Relaxed structures from a DFT study of these cases:
- tricarbonyl(trimethylenemethane)ruthenium adsorbed on a full inhibitor layer of benzotriazole (bound by benzotriazole → C6H5N3*; 1.9 per nm²) on bare Ru(0001)
- the reaction Ru(tmm)(CO)3 → Ru(tmm)(CO)2* + CO* (Ru(tmm)(CO)3 = tricarbonyl(trimethylenemethane)ruthenium) at a full inhibitor layer of benzotriazole (bound by benzotriazole → C6H5N3*; 1.9 per nm²) on bare Ru(0001)
- tricarbonyl(trimethylenemethane)ruthenium adsorbed on a full inhibitor layer of benzotriazole (bound by benzotriazole → C6H5N3*; 1.9 per nm²), less one molecule per cell, on bare Ru(0001)
- the reaction Ru(tmm)(CO)3 → Ru(tmm)(CO)2* + CO* (Ru(tmm)(CO)3 = tricarbonyl(trimethylenemethane)ruthenium) at a full inhibitor layer of benzotriazole (bound by benzotriazole → C6H5N3*; 1.9 per nm²), less one molecule per cell, on bare Ru(0001)

They can include metastable forms and reference structures, such as a clean host or a free molecule. Learned potentials proposed many of the starting structures, and made any amorphous part.

A slab (C25H21N9O3Ru101), relaxed in r2SCAN+rVV10 with the first 50 atoms held:
159
Lattice="13.485 0 0 -6.7425 11.6784 0 0 0 27.5" pbc="T T F"
Ru 0 1.557 6
Ru 2.697 1.557 6
Ru 5.394 1.557 6
Ru 8.091 1.557 6
Ru 10.788 1.557 6
Ru -1.349 3.893 6
Ru 1.348 3.893 6
Ru 4.045 3.893 6
Ru 6.742 3.893 6
Ru 9.439 3.893 6
Ru -2.697 6.229 6
Ru 0 6.229 6
Ru 2.697 6.229 6
Ru 5.394 6.229 6
Ru 8.091 6.229 6
Ru -4.046 8.564 6
Ru -1.349 8.564 6
Ru 1.348 8.564 6
Ru 4.045 8.564 6
Ru 6.742 8.564 6
Ru -5.394 10.9 6
Ru -2.697 10.9 6
Ru 0 10.9 6
Ru 2.697 10.9 6
Ru 5.394 10.9 6
Ru 1.348 0.779 8.126
Ru 4.045 0.779 8.126
Ru 6.742 0.779 8.126
Ru 9.439 0.779 8.126
Ru 12.136 0.779 8.126
Ru 0 3.114 8.126
Ru 2.697 3.114 8.126
Ru 5.394 3.114 8.126
Ru 8.091 3.114 8.126
Ru 10.788 3.114 8.126
Ru -1.349 5.45 8.126
Ru 1.348 5.45 8.126
Ru 4.045 5.45 8.126
Ru 6.742 5.45 8.126
Ru 9.439 5.45 8.126
Ru -2.697 7.786 8.126
Ru 0 7.786 8.126
Ru 2.697 7.786 8.126
Ru 5.394 7.786 8.126
Ru 8.091 7.786 8.126
Ru -4.046 10.121 8.126
Ru -1.349 10.121 8.126
Ru 1.348 10.121 8.126
Ru 4.045 10.121 8.126
Ru 6.742 10.121 8.126
Ru 0.016 1.563 10.245
Ru 5.403 1.56 10.202
Ru 10.774 1.576 10.218
Ru -1.327 3.889 10.202
Ru 1.344 3.894 10.246
Ru 4.059 3.888 10.228
Ru 6.747 3.877 10.24
Ru 2.699 6.223 10.221
Ru 8.116 6.257 10.233
Ru 1.339 8.544 10.212
Ru -1.368 8.556 10.248
Ru 4.085 8.577 10.204
Ru -0.03 10.939 10.25
Ru 2.737 10.922 10.22
Ru 2.711 1.557 10.269
Ru 8.067 1.558 10.273
Ru 9.45 3.898 10.251
Ru -2.682 6.221 10.269
Ru 0.008 6.225 10.267
Ru 5.403 6.266 10.255
Ru -4.054 8.569 10.27
Ru 6.732 8.562 10.281
Ru -5.394 10.898 10.259
Ru -2.68 10.906 10.281
Ru 5.405 10.883 10.255
Ru 1.355 10.14 12.195
Ru 1.347 0.832 12.305
Ru 4.013 0.771 12.33
Ru 9.464 0.779 12.321
Ru 12.174 0.769 12.29
Ru 0.051 3.088 12.339
Ru 2.644 3.134 12.32
Ru 8.125 3.12 12.284
Ru 10.745 3.079 12.323
Ru 4.072 5.411 12.277
Ru 6.794 5.445 12.26
Ru 9.406 5.432 12.283
Ru 1.391 5.457 12.286
Ru 2.652 7.734 12.264
Ru 0.032 7.827 12.325
Ru -4 10.125 12.321
Ru 5.389 3.241 12.398
Ru -1.339 5.531 12.432
Ru -2.686 7.687 12.36
Ru -1.331 10.102 12.39
Ru 4.004 10.239 12.447
Ru 6.801 0.751 12.54
Ru 5.364 7.784 12.458
Ru 8.058 7.81 12.515
Ru 6.815 10.191 12.613
N -1.307 3.895 13.528
N 5.306 1.692 13.573
N 3.881 8.622 13.558
C 13.092 0.026 13.908
N 4.592 4.35 13.988
N 3.017 11.244 14.026
N -2.105 6.489 14.091
C 7.212 6.752 14.085
C -5.31 9.521 14.082
N 2.812 8.225 14.319
C 1.713 9.123 14.318
C 1.785 10.557 14.266
N 4.334 1.354 14.429
N 11.32 3.435 14.425
O 7.162 5.55 14.398
C 0.422 8.428 14.442
C 0.564 11.379 14.445
C 3.445 3.728 14.541
O -4.253 10.027 14.498
H -1.386 6.972 14.616
C -0.758 9.258 14.581
C -0.695 10.656 14.575
H 5.249 4.741 14.662
C 3.36 2.314 14.755
Ru 6.675 8.471 14.772
H 3.554 11.542 14.838
H 2.54 5.635 14.943
H -1.683 8.822 14.935
H -1.552 11.201 14.948
C -2.925 5.774 15.013
H 0.476 7.498 15.007
O 13.158 0.274 15.071
H 7.435 0.575 15.086
C 10.526 4.356 15.119
C 2.415 4.56 15.067
C 2.232 1.812 15.445
H 2.173 0.738 15.577
C 1.346 4.032 15.761
C 1.255 2.647 15.941
H -3.561 7.604 15.907
C -3.612 6.522 15.98
H 4.128 9.072 16.007
H 9.677 2.682 16.123
C 9.702 3.766 16.093
H 0.573 4.687 16.148
C 5.129 9.455 16.151
H 5.268 10.526 16.192
H 4.944 6.853 16.254
H 0.4 2.219 16.446
C 5.941 7.231 16.463
H 6.677 6.511 16.79
C 6.088 8.616 16.771
C 7.433 9.092 16.762
H 7.604 10.162 16.792
C 9.029 4.526 17.021
C 9.149 5.916 16.989
H 8.231 8.467 17.136
H 8.434 4.046 17.789
H 8.671 6.517 17.751

A slab (C25H21N9O3Ru101), relaxed in r2SCAN+rVV10 with the first 50 atoms held:
159
Lattice="13.485 0 0 -6.7425 11.6784 0 0 0 27.5" pbc="T T F"
Ru 0 1.557 6
Ru 2.697 1.557 6
Ru 5.394 1.557 6
Ru 8.091 1.557 6
Ru 10.788 1.557 6
Ru -1.349 3.893 6
Ru 1.348 3.893 6
Ru 4.045 3.893 6
Ru 6.742 3.893 6
Ru 9.439 3.893 6
Ru -2.697 6.229 6
Ru 0 6.229 6
Ru 2.697 6.229 6
Ru 5.394 6.229 6
Ru 8.091 6.229 6
Ru -4.046 8.564 6
Ru -1.349 8.564 6
Ru 1.348 8.564 6
Ru 4.045 8.564 6
Ru 6.742 8.564 6
Ru -5.394 10.9 6
Ru -2.697 10.9 6
Ru 0 10.9 6
Ru 2.697 10.9 6
Ru 5.394 10.9 6
Ru 1.348 0.779 8.126
Ru 4.045 0.779 8.126
Ru 6.742 0.779 8.126
Ru 9.439 0.779 8.126
Ru 12.136 0.779 8.126
Ru 0 3.114 8.126
Ru 2.697 3.114 8.126
Ru 5.394 3.114 8.126
Ru 8.091 3.114 8.126
Ru 10.788 3.114 8.126
Ru -1.349 5.45 8.126
Ru 1.348 5.45 8.126
Ru 4.045 5.45 8.126
Ru 6.742 5.45 8.126
Ru 9.439 5.45 8.126
Ru -2.697 7.786 8.126
Ru 0 7.786 8.126
Ru 2.697 7.786 8.126
Ru 5.394 7.786 8.126
Ru 8.091 7.786 8.126
Ru -4.046 10.121 8.126
Ru -1.349 10.121 8.126
Ru 1.348 10.121 8.126
Ru 4.045 10.121 8.126
Ru 6.742 10.121 8.126
Ru 5.408 1.56 10.21
Ru 10.79 1.553 10.238
Ru -1.318 3.9 10.218
Ru 4.057 3.885 10.235
Ru 9.447 3.869 10.241
Ru -2.666 6.23 10.242
Ru 2.7 6.226 10.233
Ru 8.08 6.251 10.206
Ru 1.348 8.538 10.225
Ru 4.081 8.577 10.209
Ru 2.738 10.916 10.224
Ru 0.017 1.57 10.256
Ru 2.702 1.55 10.265
Ru 8.061 1.562 10.308
Ru 1.342 3.887 10.257
Ru 6.743 3.885 10.26
Ru 0.001 6.226 10.278
Ru 5.403 6.257 10.26
Ru -4.04 8.581 10.266
Ru -1.357 8.559 10.25
Ru 6.741 8.56 10.266
Ru -5.38 10.902 10.253
Ru -2.692 10.901 10.273
Ru -0.029 10.939 10.254
Ru 5.401 10.885 10.259
Ru 9.422 5.476 12.245
Ru 1.357 10.135 12.197
Ru 3.989 0.738 12.338
Ru 1.321 0.77 12.302
Ru 9.469 0.76 12.314
Ru 12.18 0.757 12.275
Ru 2.631 3.113 12.32
Ru 10.789 3.057 12.299
Ru 4.062 5.406 12.283
Ru 1.381 5.463 12.292
Ru 6.793 5.497 12.321
Ru 2.676 7.739 12.287
Ru -2.685 7.754 12.339
Ru 8.077 7.831 12.312
Ru -4.057 10.113 12.303
Ru 6.802 10.136 12.308
Ru 0.047 3.075 12.362
Ru 8.142 3.137 12.419
Ru 5.362 3.237 12.41
Ru 0.041 7.816 12.357
Ru 5.401 7.803 12.388
Ru -1.348 10.094 12.397
Ru 6.789 0.725 12.526
Ru -1.335 5.558 12.461
Ru 4.044 10.237 12.465
N 5.293 1.663 13.564
N -1.293 3.924 13.579
N 3.967 8.62 13.597
N 4.482 4.31 14.004
N 3.018 11.235 14.036
N -2.392 6.47 14.07
C 9.949 5.642 14.286
C 8.628 6.228 14.283
N 2.886 8.214 14.342
C 1.766 9.082 14.332
C 1.797 10.518 14.26
N 4.33 1.299 14.432
N 11.182 3.423 14.359
C 10.024 4.194 14.372
C 0.556 11.315 14.43
C 3.336 3.636 14.501
C 7.415 5.457 14.471
H 8.593 7.31 14.478
C 0.488 8.364 14.468
C 8.812 3.412 14.583
C 7.556 4.031 14.625
C -0.708 9.156 14.591
C -0.691 10.561 14.559
C 3.316 2.218 14.733
H 5.04 4.738 14.737
H 7.138 10.283 14.706
H 2.345 5.503 14.88
H -1.861 6.69 14.91
H -1.616 8.686 14.942
H 3.544 11.502 14.866
H 8.952 2.406 14.958
H 6.717 3.454 14.99
C 2.261 4.423 15.011
H 6.594 5.957 14.976
H 0.542 7.418 15
H -1.55 11.089 14.954
H 7.402 0.504 15.087
H 6.368 8.079 15.318
C 2.206 1.675 15.43
H 13.161 0.102 15.498
C 6.533 10.702 15.512
H 2.204 0.602 15.595
C 1.22 3.859 15.717
C 1.199 2.474 15.922
H 0.415 4.481 16.091
C 5.532 9.887 16.124
C 5.843 8.495 16.171
H 0.379 2.027 16.47
O -3.689 8.684 16.555
H 5.175 7.827 16.702
C -4.687 9.113 16.924
C 4.949 10.429 17.311
H 4.813 11.502 17.384
Ru 7.107 9.798 17.486
H 4.262 9.818 17.884
C -5.717 11.373 18.355
O 1.401 0.64 18.878
C 6.93 8.732 19.066
O 6.791 8.079 19.994

A slab (C25H21N9O3Ru101), relaxed in r2SCAN+rVV10 with the first 50 atoms held:
159
Lattice="13.485 0 0 -6.7425 11.6784 0 0 0 27.5" pbc="T T F"
Ru 0 1.557 6
Ru 2.697 1.557 6
Ru 5.394 1.557 6
Ru 8.091 1.557 6
Ru 10.788 1.557 6
Ru -1.349 3.893 6
Ru 1.348 3.893 6
Ru 4.045 3.893 6
Ru 6.742 3.893 6
Ru 9.439 3.893 6
Ru -2.697 6.229 6
Ru 0 6.229 6
Ru 2.697 6.229 6
Ru 5.394 6.229 6
Ru 8.091 6.229 6
Ru -4.046 8.564 6
Ru -1.349 8.564 6
Ru 1.348 8.564 6
Ru 4.045 8.564 6
Ru 6.742 8.564 6
Ru -5.394 10.9 6
Ru -2.697 10.9 6
Ru 0 10.9 6
Ru 2.697 10.9 6
Ru 5.394 10.9 6
Ru 1.348 0.779 8.126
Ru 4.045 0.779 8.126
Ru 6.742 0.779 8.126
Ru 9.439 0.779 8.126
Ru 12.136 0.779 8.126
Ru 0 3.114 8.126
Ru 2.697 3.114 8.126
Ru 5.394 3.114 8.126
Ru 8.091 3.114 8.126
Ru 10.788 3.114 8.126
Ru -1.349 5.45 8.126
Ru 1.348 5.45 8.126
Ru 4.045 5.45 8.126
Ru 6.742 5.45 8.126
Ru 9.439 5.45 8.126
Ru -2.697 7.786 8.126
Ru 0 7.786 8.126
Ru 2.697 7.786 8.126
Ru 5.394 7.786 8.126
Ru 8.091 7.786 8.126
Ru -4.046 10.121 8.126
Ru -1.349 10.121 8.126
Ru 1.348 10.121 8.126
Ru 4.045 10.121 8.126
Ru 6.742 10.121 8.126
Ru 5.407 1.561 10.21
Ru 10.789 1.552 10.237
Ru -1.318 3.899 10.218
Ru 4.057 3.885 10.236
Ru 9.446 3.869 10.24
Ru -2.666 6.23 10.241
Ru 2.7 6.227 10.234
Ru 8.08 6.25 10.206
Ru 1.349 8.538 10.224
Ru -1.356 8.56 10.25
Ru 4.081 8.578 10.21
Ru 2.739 10.915 10.224
Ru 2.702 1.549 10.262
Ru 0.016 1.571 10.258
Ru 8.06 1.563 10.307
Ru 1.341 3.887 10.256
Ru 6.742 3.886 10.261
Ru 0.001 6.226 10.278
Ru 5.402 6.257 10.262
Ru -4.04 8.581 10.264
Ru 6.74 8.56 10.262
Ru -5.382 10.903 10.253
Ru -2.692 10.901 10.272
Ru -0.028 10.94 10.254
Ru 5.402 10.884 10.263
Ru 9.422 5.477 12.246
Ru 1.358 10.136 12.197
Ru 3.99 0.739 12.334
Ru 1.318 0.767 12.307
Ru 9.466 0.76 12.313
Ru 12.182 0.755 12.279
Ru 2.632 3.112 12.315
Ru 10.786 3.055 12.297
Ru 4.059 5.408 12.284
Ru 1.381 5.463 12.292
Ru 6.793 5.497 12.32
Ru 2.677 7.741 12.289
Ru -2.683 7.756 12.336
Ru 8.078 7.829 12.305
Ru -4.058 10.115 12.3
Ru 6.806 10.132 12.306
Ru 0.043 3.079 12.36
Ru 8.141 3.138 12.415
Ru 5.36 3.241 12.414
Ru 0.041 7.817 12.355
Ru 5.398 7.807 12.387
Ru -1.347 10.095 12.398
Ru 6.788 0.726 12.529
Ru -1.337 5.558 12.457
Ru 4.051 10.241 12.479
N 5.287 1.667 13.565
N -1.304 3.924 13.575
N 3.969 8.624 13.61
N 4.471 4.314 14.011
N 3.011 11.243 14.036
N -2.387 6.473 14.071
C 9.95 5.651 14.286
C 8.633 6.247 14.276
N 2.877 8.22 14.344
C 1.759 9.091 14.33
C 1.791 10.528 14.261
N 4.309 1.301 14.421
N 11.169 3.427 14.356
C 10.015 4.203 14.371
C 0.552 11.326 14.435
C 3.318 3.641 14.494
C 7.415 5.487 14.474
H 8.602 7.33 14.467
C 0.48 8.374 14.463
C 8.796 3.431 14.583
C 7.546 4.064 14.635
C -0.714 9.169 14.586
C -0.695 10.574 14.563
C 3.286 2.219 14.698
H 5.02 4.748 14.747
H 2.332 5.505 14.901
H -1.834 6.665 14.904
H -1.623 8.694 14.929
H 6.516 10.09 14.866
H 3.507 11.564 14.865
H 8.929 2.426 14.966
H 6.704 3.49 14.998
C 2.237 4.424 15.003
H 6.594 6.007 14.961
H 0.534 7.431 15.004
H -1.553 11.105 14.956
H 7.401 0.513 15.093
C 2.148 1.668 15.345
H -5.205 10.105 15.391
H 2.134 0.593 15.483
C 7.267 9.771 15.588
C 1.174 3.849 15.668
C 1.129 2.459 15.826
H 4.932 8.491 15.919
H 0.365 4.468 16.036
H 0.279 1.995 16.314
C 7.066 8.555 16.315
C 5.708 8.247 16.632
O 11.07 0.268 16.967
H -4.451 8.645 17.228
H 5.507 7.413 17.295
C 5.175 11.24 17.286
C 8.008 8.324 17.367
Ru 6.58 10.023 17.705
H 7.858 7.478 18.028
C -5.595 11.305 18.26
O 1.963 0.362 18.582
C 5.99 9.518 19.456
O 5.635 9.167 20.485

A slab (C25H21N9O3Ru101), relaxed in r2SCAN+rVV10 with the first 50 atoms held:
159
Lattice="13.485 0 0 -6.7425 11.6784 0 0 0 27.5" pbc="T T F"
Ru 0 1.557 6
Ru 2.697 1.557 6
Ru 5.394 1.557 6
Ru 8.091 1.557 6
Ru 10.788 1.557 6
Ru -1.349 3.893 6
Ru 1.348 3.893 6
Ru 4.045 3.893 6
Ru 6.742 3.893 6
Ru 9.439 3.893 6
Ru -2.697 6.229 6
Ru 0 6.229 6
Ru 2.697 6.229 6
Ru 5.394 6.229 6
Ru 8.091 6.229 6
Ru -4.046 8.564 6
Ru -1.349 8.564 6
Ru 1.348 8.564 6
Ru 4.045 8.564 6
Ru 6.742 8.564 6
Ru -5.394 10.9 6
Ru -2.697 10.9 6
Ru 0 10.9 6
Ru 2.697 10.9 6
Ru 5.394 10.9 6
Ru 1.348 0.779 8.126
Ru 4.045 0.779 8.126
Ru 6.742 0.779 8.126
Ru 9.439 0.779 8.126
Ru 12.136 0.779 8.126
Ru 0 3.114 8.126
Ru 2.697 3.114 8.126
Ru 5.394 3.114 8.126
Ru 8.091 3.114 8.126
Ru 10.788 3.114 8.126
Ru -1.349 5.45 8.126
Ru 1.348 5.45 8.126
Ru 4.045 5.45 8.126
Ru 6.742 5.45 8.126
Ru 9.439 5.45 8.126
Ru -2.697 7.786 8.126
Ru 0 7.786 8.126
Ru 2.697 7.786 8.126
Ru 5.394 7.786 8.126
Ru 8.091 7.786 8.126
Ru -4.046 10.121 8.126
Ru -1.349 10.121 8.126
Ru 1.348 10.121 8.126
Ru 4.045 10.121 8.126
Ru 6.742 10.121 8.126
Ru 5.407 1.56 10.21
Ru 10.789 1.553 10.238
Ru -1.318 3.898 10.219
Ru 4.056 3.885 10.236
Ru 9.447 3.87 10.241
Ru -2.666 6.229 10.241
Ru 2.7 6.226 10.233
Ru 8.08 6.25 10.206
Ru 1.348 8.538 10.224
Ru -1.357 8.56 10.248
Ru 4.08 8.576 10.208
Ru 2.738 10.916 10.224
Ru 0.017 1.57 10.259
Ru 2.702 1.55 10.263
Ru 8.061 1.563 10.308
Ru 1.341 3.886 10.257
Ru 6.743 3.886 10.261
Ru 0.001 6.226 10.278
Ru 5.403 6.256 10.261
Ru -4.04 8.579 10.267
Ru 6.741 8.56 10.26
Ru -5.382 10.902 10.252
Ru -2.691 10.902 10.272
Ru -0.029 10.94 10.254
Ru 5.401 10.884 10.259
Ru 9.422 5.479 12.247
Ru 1.356 10.136 12.196
Ru 3.989 0.739 12.335
Ru 1.316 0.762 12.307
Ru 9.469 0.761 12.315
Ru 12.182 0.753 12.278
Ru 2.631 3.111 12.32
Ru 10.786 3.057 12.299
Ru 4.06 5.407 12.283
Ru 1.381 5.462 12.292
Ru 6.793 5.499 12.322
Ru 2.677 7.74 12.286
Ru -2.681 7.754 12.334
Ru 8.073 7.834 12.31
Ru -4.065 10.117 12.305
Ru 6.806 10.133 12.3
Ru 0.043 3.078 12.362
Ru 8.141 3.14 12.415
Ru 5.361 3.239 12.412
Ru 0.041 7.816 12.355
Ru 5.399 7.808 12.387
Ru -1.345 10.094 12.395
Ru 6.788 0.725 12.528
Ru -1.336 5.557 12.459
Ru 4.046 10.236 12.466
N 5.288 1.666 13.565
N -1.301 3.924 13.579
N 3.968 8.621 13.601
N 4.483 4.314 14.007
N 3.015 11.235 14.034
N -2.387 6.475 14.07
C 9.951 5.655 14.287
C 8.634 6.253 14.283
N 2.885 8.214 14.342
C 1.766 9.082 14.331
C 1.795 10.518 14.259
N 4.312 1.302 14.421
N 11.171 3.43 14.359
C 10.016 4.207 14.372
C 0.554 11.314 14.429
C 3.332 3.648 14.501
C 7.416 5.49 14.475
H 8.604 7.335 14.481
C 0.488 8.364 14.465
C 8.798 3.434 14.583
C 7.547 4.065 14.632
C -0.708 9.155 14.584
C -0.694 10.561 14.555
C 3.296 2.226 14.709
H 5.037 4.751 14.737
H 2.367 5.52 14.917
H -1.843 6.683 14.905
H -1.617 8.685 14.93
H -1.555 11.085 14.95
H 3.549 11.497 14.861
H 8.93 2.427 14.959
H 6.706 3.491 14.994
C 2.268 4.44 15.028
H 6.594 6.003 14.967
H 0.541 7.417 14.998
H 6.355 10.943 14.957
H 7.4 0.504 15.085
H 6.315 8.481 15.17
C 2.165 1.684 15.376
H 2.139 0.608 15.509
C 1.217 3.876 15.717
C 1.168 2.486 15.881
O -3.724 9.608 15.896
C 5.947 10.997 15.964
H 0.422 4.502 16.104
C 5.925 8.592 16.178
H 12.354 0.299 16.286
H 0.333 2.033 16.399
C -4.692 9.737 16.498
C 5.326 9.84 16.535
H 5.564 7.692 16.661
Ru 7.173 9.904 17.494
C 4.964 9.969 17.912
H 4.618 10.93 18.274
H 4.593 9.099 18.439
C -5.804 11.438 18.525
C 7.603 8.574 18.798
O 1.211 0.693 19.128
O 7.821 7.76 19.572

A slab (C25H21N9O3Ru101), relaxed in r2SCAN+rVV10 with the first 50 atoms held:
159
Lattice="13.485 0 0 -6.7425 11.6784 0 0 0 27.5" pbc="T T F"
Ru 0 1.557 6
Ru 2.697 1.557 6
Ru 5.394 1.557 6
Ru 8.091 1.557 6
Ru 10.788 1.557 6
Ru -1.349 3.893 6
Ru 1.348 3.893 6
Ru 4.045 3.893 6
Ru 6.742 3.893 6
Ru 9.439 3.893 6
Ru -2.697 6.229 6
Ru 0 6.229 6
Ru 2.697 6.229 6
Ru 5.394 6.229 6
Ru 8.091 6.229 6
Ru -4.046 8.564 6
Ru -1.349 8.564 6
Ru 1.348 8.564 6
Ru 4.045 8.564 6
Ru 6.742 8.564 6
Ru -5.394 10.9 6
Ru -2.697 10.9 6
Ru 0 10.9 6
Ru 2.697 10.9 6
Ru 5.394 10.9 6
Ru 1.348 0.779 8.126
Ru 4.045 0.779 8.126
Ru 6.742 0.779 8.126
Ru 9.439 0.779 8.126
Ru 12.136 0.779 8.126
Ru 0 3.114 8.126
Ru 2.697 3.114 8.126
Ru 5.394 3.114 8.126
Ru 8.091 3.114 8.126
Ru 10.788 3.114 8.126
Ru -1.349 5.45 8.126
Ru 1.348 5.45 8.126
Ru 4.045 5.45 8.126
Ru 6.742 5.45 8.126
Ru 9.439 5.45 8.126
Ru -2.697 7.786 8.126
Ru 0 7.786 8.126
Ru 2.697 7.786 8.126
Ru 5.394 7.786 8.126
Ru 8.091 7.786 8.126
Ru -4.046 10.121 8.126
Ru -1.349 10.121 8.126
Ru 1.348 10.121 8.126
Ru 4.045 10.121 8.126
Ru 6.742 10.121 8.126
Ru 0.016 1.564 10.245
Ru 5.403 1.56 10.202
Ru 10.774 1.576 10.218
Ru -1.327 3.889 10.202
Ru 1.344 3.894 10.247
Ru 4.059 3.888 10.228
Ru 6.748 3.877 10.24
Ru 2.699 6.222 10.221
Ru 8.116 6.256 10.234
Ru 1.339 8.544 10.212
Ru -1.368 8.556 10.248
Ru 4.085 8.576 10.204
Ru -0.03 10.939 10.249
Ru 2.738 10.922 10.219
Ru 2.711 1.558 10.269
Ru 8.067 1.558 10.273
Ru 9.45 3.898 10.251
Ru -2.682 6.222 10.268
Ru 0.008 6.226 10.268
Ru 5.404 6.266 10.256
Ru -4.053 8.569 10.27
Ru 6.733 8.562 10.28
Ru -5.394 10.898 10.26
Ru -2.68 10.906 10.281
Ru 5.405 10.882 10.255
Ru 1.356 10.14 12.195
Ru 1.348 0.832 12.307
Ru 4.013 0.771 12.331
Ru 9.464 0.778 12.321
Ru 12.174 0.767 12.291
Ru 0.051 3.088 12.34
Ru 2.643 3.135 12.32
Ru 8.125 3.12 12.285
Ru 10.746 3.079 12.322
Ru 4.072 5.41 12.277
Ru 6.794 5.445 12.26
Ru 9.407 5.43 12.284
Ru 1.392 5.457 12.286
Ru 2.652 7.734 12.264
Ru 0.032 7.827 12.326
Ru -3.999 10.125 12.32
Ru 5.389 3.24 12.397
Ru -1.339 5.531 12.432
Ru -2.686 7.686 12.36
Ru -1.33 10.101 12.39
Ru 4.005 10.238 12.447
Ru 6.802 0.751 12.539
Ru 5.365 7.785 12.458
Ru 8.058 7.807 12.516
Ru 6.817 10.191 12.61
N -1.307 3.895 13.528
N 5.309 1.692 13.572
N 3.882 8.622 13.557
C 13.109 0.039 13.903
N 4.591 4.348 13.986
N 3.017 11.243 14.026
N -2.107 6.489 14.091
C 7.2 6.754 14.084
C -5.307 9.523 14.085
N 2.814 8.225 14.319
C 1.714 9.121 14.317
C 1.785 10.556 14.265
N 4.342 1.353 14.434
N 11.317 3.434 14.423
O 7.15 5.553 14.399
C 0.423 8.426 14.442
C 0.564 11.378 14.445
C 3.448 3.724 14.544
O -4.248 10.024 14.497
H -1.389 6.97 14.618
C -0.757 9.255 14.578
C -0.695 10.653 14.573
H 5.251 4.739 14.659
C 3.372 2.311 14.769
Ru 6.675 8.475 14.771
H 3.553 11.542 14.838
H 2.535 5.629 14.935
H -1.682 8.819 14.932
H -1.552 11.197 14.948
C -2.931 5.773 15.009
H 0.478 7.498 15.011
O 13.19 0.288 15.065
H 7.434 0.572 15.088
C 10.519 4.355 15.113
C 2.416 4.554 15.069
C 2.254 1.809 15.475
H 2.202 0.736 15.615
C 1.356 4.027 15.775
H -3.567 7.602 15.904
C 1.277 2.643 15.972
C -3.62 6.52 15.975
H 4.131 9.1 16
H 9.662 2.68 16.11
C 9.689 3.764 16.082
C 5.135 9.476 16.144
H 0.582 4.679 16.161
H 5.283 10.545 16.18
H 4.931 6.875 16.258
H 0.431 2.215 16.491
C 5.93 7.246 16.467
H 6.661 6.523 16.798
C 6.087 8.632 16.77
C 7.434 9.099 16.763
H 7.612 10.168 16.788
C 9.014 4.524 17.009
C 9.137 5.914 16.979
H 8.228 8.471 17.14
H 8.656 6.514 17.741
H 8.415 4.043 17.772
